Relaxed structures: Pnma Ir2Si(100) on Fm-3m BaO(100)

1 cell of Ir2Si(100) on 2 of BaO(100), with [010] along [011]; the film is strained by +2.0% and −1.9% in the plane and +0.0% along its normal. The learned potential PET-MAD placed the film on the substrate, for up to three pairs of terminations. DFT then relaxed up to 6 Å on each side of the interface, with the rest of the substrate held and the rest of the film rigid, and the same atoms of each slab alone.

The interface (14 Ba, 20 Ir, 14 O and 10 Si atoms), relaxed in r2SCAN+rVV10:
58
Lattice="3.9007 0 0 0 7.8013 0 0 0 44.8" pbc="T T F"
Ba 3.9 3.9 6.906
Ba 3.9 7.8 6.906
O 1.946 1.942 7.044
O 1.946 5.843 7.044
O 3.893 0.004 9.578
Ba 1.953 1.954 9.636
O 3.893 3.905 9.578
Ba 1.953 5.855 9.636
Ba 0 0 12.416
O 1.95 1.95 12.416
Ba 0 3.901 12.416
O 1.95 5.851 12.416
O 0 0 15.174
Ba 1.95 1.95 15.174
O 0 3.901 15.174
Ba 1.95 5.851 15.174
Ba 0 0 17.932
O 1.95 1.95 17.932
Ba 0 3.901 17.932
O 1.95 5.851 17.932
O 0.003 7.792 20.615
Ba 1.953 1.998 20.679
O 0.003 3.938 20.703
Ba 1.953 5.828 20.689
O 1.957 1.959 23.309
Ba 0.006 7.768 23.298
O 1.956 5.925 23.518
Ba 0.006 3.985 23.645
Ir 1.957 1.753 25.336
Ir 1.958 6.272 25.721
Si 1.957 3.885 26.313
Si 0.007 7.373 26.55
Ir 0.007 2.132 27.016
Ir 0.007 5.001 27.462
Ir 1.958 0.401 27.78
Ir 1.958 3.35 28.623
Si 1.957 5.868 28.815
Si 0.008 1.982 29.352
Ir 0.007 7.199 29.467
Ir 0.009 4.364 30.232
Ir 1.958 1.175 30.451
Ir 1.955 6.118 31.228
Si 1.96 3.567 31.454
Si 0.007 7.464 31.896
Ir 0.007 2.213 32.117
Ir 0.008 5.059 32.839
Ir 1.959 0.461 33.052
Ir 1.963 3.302 33.843
Si 1.959 5.715 34.247
Ir 0.006 7.173 34.621
Si 0.011 2.134 34.684
Ir 0.018 4.525 35.45
Ir 1.961 1.065 35.631
Ir 1.953 6.374 36.565
Ir 0.001 2.365 37.133
Si 0.004 7.689 37.117
Si 1.95 3.666 37.679
Ir 3.899 4.999 37.93

The strained slab of Pnma Ir2Si(100) alone (20 Ir and 10 Si atoms), relaxed in r2SCAN+rVV10:
30
Lattice="3.9007 0 0 0 7.8013 0 0 0 25.6" pbc="T T F"
Ir 1.958 1.196 6.521
Si 0.007 7.666 6.824
Si 1.958 3.824 7.34
Ir 1.958 6.321 7.34
Ir 0.008 2.547 7.924
Ir 0.009 5.037 8.84
Ir 1.96 0.692 9.013
Ir 1.959 3.358 9.821
Si 1.959 6.099 9.806
Si 0.009 1.911 10.236
Ir 0.009 7.311 10.623
Ir 0.009 4.408 11.402
Ir 1.959 1.261 11.623
Ir 1.956 6.173 12.36
Si 1.961 3.622 12.586
Si 0.009 7.519 13.027
Ir 0.009 2.268 13.249
Ir 0.009 5.114 13.97
Ir 1.96 0.516 14.184
Ir 1.965 3.357 14.975
Si 1.96 5.77 15.379
Si 0.012 2.189 15.815
Ir 0.008 7.228 15.753
Ir 0.019 4.58 16.582
Ir 1.962 1.119 16.763
Ir 1.954 6.428 17.697
Si 0.005 7.744 18.249
Ir 0.002 2.42 18.265
Si 1.952 3.721 18.81
Ir 3.9 5.054 19.062

The interface (14 Ba, 20 Ir, 14 O and 10 Si atoms), relaxed in r2SCAN+rVV10:
58
Lattice="3.9007 0 0 0 7.8013 0 0 0 44.8" pbc="T T F"
Ba 3.9 3.9 6.623
Ba 3.9 7.8 6.623
O 1.946 1.942 6.761
O 1.946 5.843 6.761
O 3.893 0.004 9.294
O 3.893 3.905 9.294
Ba 1.953 1.954 9.352
Ba 1.953 5.855 9.352
Ba 0 0 12.133
O 1.95 1.95 12.133
Ba 0 3.901 12.133
O 1.95 5.851 12.133
O 0 0 14.891
Ba 1.95 1.95 14.891
O 0 3.901 14.891
Ba 1.95 5.851 14.891
Ba 0 0 17.649
O 1.95 1.95 17.649
Ba 0 3.901 17.649
O 1.95 5.851 17.649
Ba 1.955 1.969 20.348
O 0.005 7.76 20.423
O 0.005 3.939 20.47
Ba 1.955 5.831 20.464
O 1.96 1.973 22.878
Ba 0.008 0.127 23.136
Ba 0.009 3.698 23.296
O 1.961 5.929 23.265
Ir 1.963 5.871 25.266
Ir 0.015 7.609 26.332
Si 0.014 5.062 26.371
Si 1.965 1.293 26.543
Ir 1.965 3.699 26.942
Ir 1.965 6.497 27.879
Ir 0.015 1.939 28.02
Ir 0.016 4.716 28.784
Si 0.015 7.377 28.941
Si 1.966 3.301 29.306
Ir 1.965 0.873 29.674
Ir 1.967 5.727 30.449
Ir 0.015 2.616 30.649
Ir 0.013 7.491 31.396
Si 0.018 4.94 31.622
Si 1.966 1.036 32.063
Ir 1.966 3.587 32.285
Ir 1.966 6.485 33.037
Ir 0.017 1.808 33.245
Ir 0.019 4.738 33.993
Si 0.015 7.2 34.334
Si 1.97 3.508 34.763
Ir 1.966 0.761 34.934
Ir 1.969 5.846 35.677
Ir 0.021 2.574 35.753
Ir 0.016 7.503 36.739
Si 0.018 5.138 37.154
Ir 1.969 3.676 37.29
Si 1.966 0.928 37.463
Ir 0.016 2.053 38.236

The strained slab of Pnma Ir2Si(100) alone (20 Ir and 10 Si atoms), relaxed in r2SCAN+rVV10:
30
Lattice="3.9007 0 0 0 7.8013 0 0 0 25.92" pbc="T T F"
Ir 1.974 5.914 6.573
Si 0.024 4.762 7.246
Ir 0.024 7.557 7.482
Si 1.974 1.214 7.689
Ir 1.974 3.594 8.043
Ir 1.974 6.551 9.028
Ir 0.024 1.936 9.146
Ir 0.024 4.713 9.812
Si 0.024 7.388 10.077
Si 1.974 3.326 10.426
Ir 1.974 0.893 10.818
Ir 1.975 5.713 11.541
Ir 0.024 2.638 11.751
Ir 0.021 7.495 12.512
Si 0.026 4.944 12.738
Si 1.974 1.04 13.179
Ir 1.974 3.59 13.401
Ir 1.975 6.489 14.153
Ir 0.025 1.812 14.361
Ir 0.027 4.742 15.109
Si 0.024 7.204 15.449
Si 1.978 3.511 15.878
Ir 1.974 0.765 16.05
Ir 1.978 5.85 16.793
Ir 0.03 2.578 16.869
Ir 0.024 7.506 17.855
Si 0.026 5.141 18.27
Ir 1.977 3.68 18.406
Si 1.974 0.932 18.579
Ir 0.024 2.056 19.352

The interface (14 Ba, 20 Ir, 14 O and 10 Si atoms), relaxed in r2SCAN+rVV10:
58
Lattice="3.9007 0 0 0 7.8013 0 0 0 44.8" pbc="T T F"
Ba 3.9 3.9 7.111
Ba 3.9 7.8 7.111
O 1.946 1.942 7.249
O 1.946 5.843 7.249
O 3.893 0.004 9.783
Ba 1.953 1.954 9.841
O 3.893 3.905 9.783
Ba 1.953 5.855 9.841
Ba 0 0 12.621
O 1.95 1.95 12.621
Ba 0 3.901 12.621
O 1.95 5.851 12.621
O 0 0 15.379
Ba 1.95 1.95 15.379
O 0 3.901 15.379
Ba 1.95 5.851 15.379
Ba 0 0 18.137
O 1.95 1.95 18.137
Ba 0 3.901 18.137
O 1.95 5.851 18.137
O 0.024 7.794 20.826
Ba 1.97 1.933 20.901
O 0.032 3.908 20.85
Ba 1.945 5.825 20.884
O 2.241 2.046 23.637
Ba 0.226 3.83 23.648
Ba 3.691 7.678 23.58
O 1.721 5.967 23.688
Ir 2.83 1.864 25.728
Ir 1.214 6.071 25.835
Si 0.979 0.791 26.662
Si 3.075 4.972 26.763
Ir 0.984 3.434 26.852
Ir 3.027 7.35 27.399
Ir 2.984 2.289 28.34
Ir 1.066 5.582 28.46
Ir 1.065 0.522 29.203
Si 1.044 3.207 29.377
Si 3.011 6.951 29.792
Ir 3.004 4.498 30.11
Ir 3.008 1.557 30.878
Ir 1.056 6.207 31.089
Ir 1.054 3.36 31.849
Si 1.058 0.809 32.075
Si 3.006 4.706 32.516
Ir 3.007 7.257 32.737
Ir 3.006 2.287 33.48
Ir 1.058 5.499 33.668
Ir 1.059 0.551 34.501
Si 1.056 3.039 34.72
Ir 3.008 4.426 35.238
Si 3.011 7.149 35.281
Ir 3.01 1.748 36.166
Ir 1.062 6.096 36.256
Ir 1.056 3.51 37.074
Si 1.06 0.967 37.42
Si 3.009 4.86 37.673
Ir 3.01 7.273 37.725

The strained slab of Pnma Ir2Si(100) alone (20 Ir and 10 Si atoms), relaxed in r2SCAN+rVV10:
30
Lattice="3.9007 0 0 0 7.8013 0 0 0 25.6" pbc="T T F"
Ir 3.031 1.698 6.925
Ir 1.081 6.004 6.926
Si 3.032 4.784 7.49
Si 1.081 0.591 7.601
Ir 1.081 3.366 7.878
Ir 3.032 7.177 8.459
Ir 3.032 2.292 9.4
Ir 1.081 5.548 9.491
Ir 1.082 0.499 10.188
Si 1.081 3.207 10.406
Si 3.032 6.903 10.83
Ir 3.031 4.466 11.161
Ir 3.033 1.523 11.901
Ir 1.081 6.189 12.114
Ir 1.079 3.342 12.875
Si 1.084 0.791 13.101
Si 3.031 4.688 13.542
Ir 3.032 7.239 13.763
Ir 3.032 2.269 14.506
Ir 1.083 5.481 14.694
Ir 1.084 0.533 15.527
Si 1.082 3.022 15.745
Ir 3.033 4.408 16.264
Si 3.036 7.132 16.307
Ir 3.035 1.73 17.192
Ir 1.088 6.078 17.282
Ir 1.082 3.492 18.1
Si 1.085 0.949 18.446
Si 3.034 4.842 18.699
Ir 3.036 7.255 18.751
